Relaxed structures from a DFT study of a free-standing 1.55 nm thick (111) film of NiSi2 (Fm-3m); 15 atomic layers, both faces Si-terminated and cut 0.78 Å above the next Ni layer

They can include metastable forms, forms that only their symmetry keeps from distorting, and reference structures, such as a clean host or a free molecule. Many lattices were held, and may come from another functional.

A film (5 Ni and 10 Si atoms), relaxed in PBEsol:
15
Lattice="3.8064 0 0 1.9032 3.2965 0 0 0 29" pbc="T T F"
Si 0 0 7.588
Ni 3.806 2.198 8.29
Si 1.903 1.099 9.01
Si 3.806 2.198 10.591
Ni 1.903 1.099 11.367
Si 0 0 12.165
Si 1.903 1.099 13.71
Ni 0 0 14.5
Si 3.806 2.198 15.29
Si 0 0 16.835
Ni 3.806 2.198 17.633
Si 1.903 1.099 18.409
Si 3.806 2.198 19.99
Ni 1.903 1.099 20.71
Si 0 0 21.412

A film (5 Ni and 10 Si atoms), relaxed in r2SCAN:
15
Lattice="3.8064 0 0 1.9032 3.2965 0 0 0 29" pbc="T T F"
Si 0 0 7.612
Ni 3.806 2.198 8.321
Si 1.903 1.099 9.017
Si 3.806 2.198 10.606
Ni 1.903 1.099 11.386
Si 0 0 12.17
Si 1.903 1.099 13.714
Ni 0 0 14.5
Si 3.806 2.198 15.286
Si 0 0 16.83
Ni 3.806 2.198 17.614
Si 1.903 1.099 18.394
Si 3.806 2.198 19.983
Ni 1.903 1.099 20.679
Si 0 0 21.388
